Relaxed structures: Cu3Au(111) on LiF(001) (rock salt structure)

The metal film is strained to fit the substrate, and the learned potential PET-MAD placed it. DFT then relaxed the substrate's upper half and the film's two nearest planes, with the rest of the film rigid.

The interface (12 Au, 36 Cu, 50 F and 50 Li atoms), relaxed in r2SCAN+rVV10:
148
Lattice="-5.619 0 0 -2.8095 -14.0475 0 0 0 28.0731" pbc="T T F"
F -7.024 -12.641 5.5
F -4.215 -12.641 5.5
F -7.024 -9.831 5.5
F -4.215 -9.831 5.5
F -4.215 -7.022 5.5
F -1.405 -7.022 5.5
F -4.215 -4.212 5.5
F -1.405 -4.212 5.5
F -4.215 -1.403 5.5
F -1.405 -1.403 5.5
Li -5.619 -14.045 5.559
Li -2.809 -14.045 5.559
Li -5.619 -11.235 5.559
Li -2.809 -11.235 5.559
Li -5.619 -8.426 5.559
Li -2.809 -8.426 5.559
Li -5.619 -5.616 5.559
Li -2.809 -5.616 5.559
Li -5.619 -2.807 5.559
Li -2.809 -2.807 5.559
F -5.619 -14.046 7.512
F -2.809 -14.046 7.512
Li -7.023 -12.641 7.5
Li -4.214 -12.641 7.5
F -5.619 -11.236 7.512
F -2.809 -11.236 7.512
Li -7.023 -9.831 7.5
Li -4.214 -9.831 7.5
F -5.619 -8.427 7.512
F -2.809 -8.427 7.512
Li -4.214 -7.022 7.5
Li -1.404 -7.022 7.5
F -5.619 -5.617 7.512
F -2.809 -5.617 7.512
Li -4.214 -4.212 7.5
Li -1.404 -4.212 7.5
F -5.619 -2.808 7.512
F -2.809 -2.808 7.512
Li -4.214 -1.403 7.5
Li -1.404 -1.403 7.5
F -7.024 -12.643 9.497
F -4.214 -12.643 9.497
Li -5.619 -11.238 9.497
Li -2.809 -11.238 9.497
F -7.024 -9.833 9.497
F -4.214 -9.833 9.497
Li -5.619 -8.428 9.497
Li -2.809 -8.428 9.497
F -4.214 -7.024 9.497
F -1.405 -7.024 9.497
Li -5.619 -5.619 9.497
Li -2.809 -5.619 9.497
F -4.214 -4.214 9.497
F -1.405 -4.214 9.497
Li -5.619 -2.809 9.497
Li -2.809 -2.809 9.497
F -4.214 -1.405 9.497
F -1.405 -1.405 9.497
Li -2.809 0 9.497
Li 0 0 9.497
F -5.619 -14.045 11.476
Li -7.023 -12.64 11.482
Li -4.214 -12.64 11.482
F -5.619 -11.232 11.486
F -2.809 -11.23 11.486
Li -7.024 -9.834 11.498
Li -4.214 -9.834 11.498
F -5.619 -8.436 11.479
F -2.81 -8.436 11.484
Li -4.214 -7.025 11.48
Li -1.405 -7.024 11.48
F -5.619 -5.617 11.477
F -2.809 -5.62 11.474
Li -4.214 -4.218 11.485
Li -1.405 -4.218 11.485
F -5.619 -2.811 11.484
F -2.809 -2.809 11.482
Li -4.213 -1.401 11.482
Li -1.405 -1.401 11.482
F 0 0.001 11.471
Li -5.618 -14.041 13.435
Li -5.619 -11.239 13.443
Li -2.81 -11.237 13.443
Li -5.619 -8.425 13.422
Li -2.81 -8.43 13.442
Li -5.618 -5.621 13.437
Li -2.809 -5.628 13.427
Li -5.619 -2.81 13.427
Li -2.81 -2.805 13.423
Li 0.001 0.001 13.415
F -7.032 -12.644 13.465
F -4.207 -12.643 13.463
F -7.018 -9.831 13.509
F -4.217 -9.831 13.509
F -7.02 -7.027 13.456
F -4.219 -7.028 13.457
F -4.206 -4.224 13.484
F -1.412 -4.224 13.485
F -4.214 -1.392 13.474
F -1.404 -1.392 13.474
Au -5.591 -12.207 16.303
Cu -7.115 -9.911 16.326
Cu -4.07 -9.912 16.329
Au -2.782 -7.492 16.304
Au -5.592 -2.821 16.334
Cu -2.782 -12.103 16.402
Cu -5.591 -7.379 16.407
Cu -4.304 -5.202 16.384
Cu -1.261 -5.204 16.387
Cu -2.783 -2.744 16.443
Cu -4.063 -0.566 16.391
Cu -1.504 -0.566 16.388
Au -2.781 -13.81 18.345
Au -5.591 -9.132 18.325
Cu -5.593 -13.78 18.399
Cu -6.981 -11.46 18.379
Cu -4.205 -11.462 18.383
Cu -2.784 -9.118 18.371
Cu -4.168 -6.795 18.393
Cu -1.399 -6.796 18.397
Au -2.781 -4.459 18.36
Cu -5.593 -4.423 18.406
Cu -4.21 -2.11 18.412
Cu -1.357 -2.108 18.408
Cu -6.993 -13.071 20.415
Cu -4.184 -13.071 20.415
Cu -5.589 -10.729 20.415
Au -2.779 -10.729 20.416
Cu -6.993 -8.388 20.415
Cu -4.184 -8.388 20.415
Au -5.589 -6.047 20.416
Cu -2.779 -6.047 20.415
Cu -4.184 -3.706 20.415
Cu -1.374 -3.706 20.415
Cu -5.589 -1.365 20.415
Au -2.779 -1.365 20.416
Au -5.589 -12.29 22.561
Cu -2.779 -12.29 22.561
Cu -6.993 -9.949 22.561
Cu -4.184 -9.949 22.561
Cu -5.589 -7.608 22.561
Au -2.779 -7.608 22.561
Cu -4.184 -5.267 22.561
Cu -1.374 -5.267 22.561
Au -5.589 -2.925 22.561
Cu -2.779 -2.925 22.561
Cu -4.184 -0.584 22.561
Cu -1.374 -0.584 22.561

The substrate's slab alone (50 F and 50 Li atoms), relaxed in r2SCAN+rVV10:
100
Lattice="-5.619 0 0 -2.8095 -14.0475 0 0 0 28.0731" pbc="T T F"
F -7.024 -12.641 5.5
F -4.215 -12.641 5.5
F -7.024 -9.831 5.5
F -4.215 -9.831 5.5
F -4.215 -7.022 5.5
F -1.405 -7.022 5.5
F -4.215 -4.212 5.5
F -1.405 -4.212 5.5
F -4.215 -1.403 5.5
F -1.405 -1.403 5.5
Li -5.619 -14.045 5.559
Li -2.809 -14.045 5.559
Li -5.619 -11.235 5.559
Li -2.809 -11.235 5.559
Li -5.619 -8.426 5.559
Li -2.809 -8.426 5.559
Li -5.619 -5.616 5.559
Li -2.809 -5.616 5.559
Li -5.619 -2.807 5.559
Li -2.809 -2.807 5.559
F -5.619 -14.046 7.512
F -2.809 -14.046 7.512
Li -7.023 -12.641 7.5
Li -4.214 -12.641 7.5
F -5.619 -11.236 7.512
F -2.809 -11.236 7.512
Li -7.023 -9.831 7.5
Li -4.214 -9.831 7.5
F -5.619 -8.427 7.512
F -2.809 -8.427 7.512
Li -4.214 -7.022 7.5
Li -1.404 -7.022 7.5
F -5.619 -5.617 7.512
F -2.809 -5.617 7.512
Li -4.214 -4.212 7.5
Li -1.404 -4.212 7.5
F -5.619 -2.808 7.512
F -2.809 -2.808 7.512
Li -4.214 -1.403 7.5
Li -1.404 -1.403 7.5
F -7.024 -12.643 9.497
F -4.214 -12.643 9.497
Li -5.619 -11.238 9.497
Li -2.809 -11.238 9.497
F -7.024 -9.833 9.497
F -4.214 -9.833 9.497
Li -5.619 -8.428 9.497
Li -2.809 -8.428 9.497
F -4.214 -7.024 9.497
F -1.405 -7.024 9.497
Li -5.619 -5.619 9.497
Li -2.809 -5.619 9.497
F -4.214 -4.214 9.497
F -1.405 -4.214 9.497
Li -5.619 -2.809 9.497
Li -2.809 -2.809 9.497
F -4.214 -1.405 9.497
F -1.405 -1.405 9.497
Li -2.809 0 9.497
Li 0 0 9.497
Li -7.027 -12.646 11.489
Li -4.217 -12.646 11.489
F -5.622 -11.241 11.477
F -2.812 -11.241 11.477
Li -7.027 -9.836 11.489
Li -4.217 -9.836 11.489
F -5.622 -8.431 11.477
F -2.812 -8.431 11.477
Li -4.217 -7.027 11.489
Li -1.408 -7.027 11.489
F -5.622 -5.622 11.477
F -2.812 -5.622 11.477
Li -4.217 -4.217 11.489
Li -1.408 -4.217 11.489
F -5.622 -2.812 11.477
F -2.812 -2.812 11.477
Li -4.217 -1.408 11.489
Li -1.407 -1.408 11.489
F -2.812 -0.003 11.477
F -0.003 -0.003 11.477
Li -5.623 -11.24 13.426
Li -2.814 -11.24 13.426
Li -5.623 -8.43 13.426
Li -2.814 -8.43 13.426
Li -5.623 -5.621 13.426
Li -2.814 -5.621 13.426
Li -5.623 -2.811 13.426
Li -2.814 -2.811 13.426
Li -2.814 -0.002 13.426
Li -0.004 -0.002 13.426
F -7.026 -12.649 13.485
F -4.216 -12.649 13.485
F -7.026 -9.84 13.485
F -4.216 -9.84 13.485
F -4.216 -7.03 13.485
F -1.407 -7.03 13.485
F -4.216 -4.221 13.485
F -1.407 -4.221 13.485
F -4.216 -1.411 13.485
F -1.407 -1.411 13.485

The strained film alone (12 Au and 36 Cu atoms), relaxed in r2SCAN+rVV10:
48
Lattice="-5.619 0 0 -2.8095 -14.0475 0 0 0 28.0731" pbc="T T F"
Au -5.591 -12.117 15.95
Au -2.782 -7.435 15.95
Au -5.591 -2.752 15.95
Cu -2.782 -12.027 16.058
Cu -7.122 -9.84 16.053
Cu -4.057 -9.842 16.055
Cu -5.591 -7.345 16.058
Cu -4.313 -5.158 16.053
Cu -1.248 -5.16 16.055
Cu -2.782 -2.662 16.058
Cu -4.057 -0.477 16.055
Cu -1.503 -0.475 16.053
Au -2.779 -13.739 18.008
Cu -6.974 -11.403 18.049
Au -5.588 -9.056 18.008
Cu -4.165 -6.72 18.049
Au -2.779 -4.374 18.008
Cu -1.355 -2.038 18.049
Cu -5.591 -13.696 18.06
Cu -4.209 -11.405 18.053
Cu -2.781 -9.013 18.06
Cu -1.4 -6.723 18.053
Cu -5.591 -4.331 18.06
Cu -4.209 -2.04 18.053
Cu -6.991 -12.993 20.075
Cu -4.182 -12.993 20.075
Cu -5.587 -10.652 20.075
Au -2.777 -10.652 20.075
Cu -6.991 -8.311 20.075
Cu -4.182 -8.311 20.075
Au -5.587 -5.97 20.075
Cu -2.777 -5.97 20.075
Cu -4.182 -3.628 20.075
Cu -1.372 -3.628 20.075
Cu -5.587 -1.287 20.075
Au -2.777 -1.287 20.075
Au -5.587 -12.213 22.221
Cu -2.777 -12.213 22.221
Cu -6.991 -9.872 22.221
Cu -4.182 -9.872 22.221
Cu -5.587 -7.531 22.221
Au -2.777 -7.531 22.221
Cu -4.182 -5.189 22.221
Cu -1.372 -5.189 22.221
Au -5.587 -2.848 22.221
Cu -2.777 -2.848 22.221
Cu -4.182 -0.507 22.221
Cu -1.372 -0.507 22.221
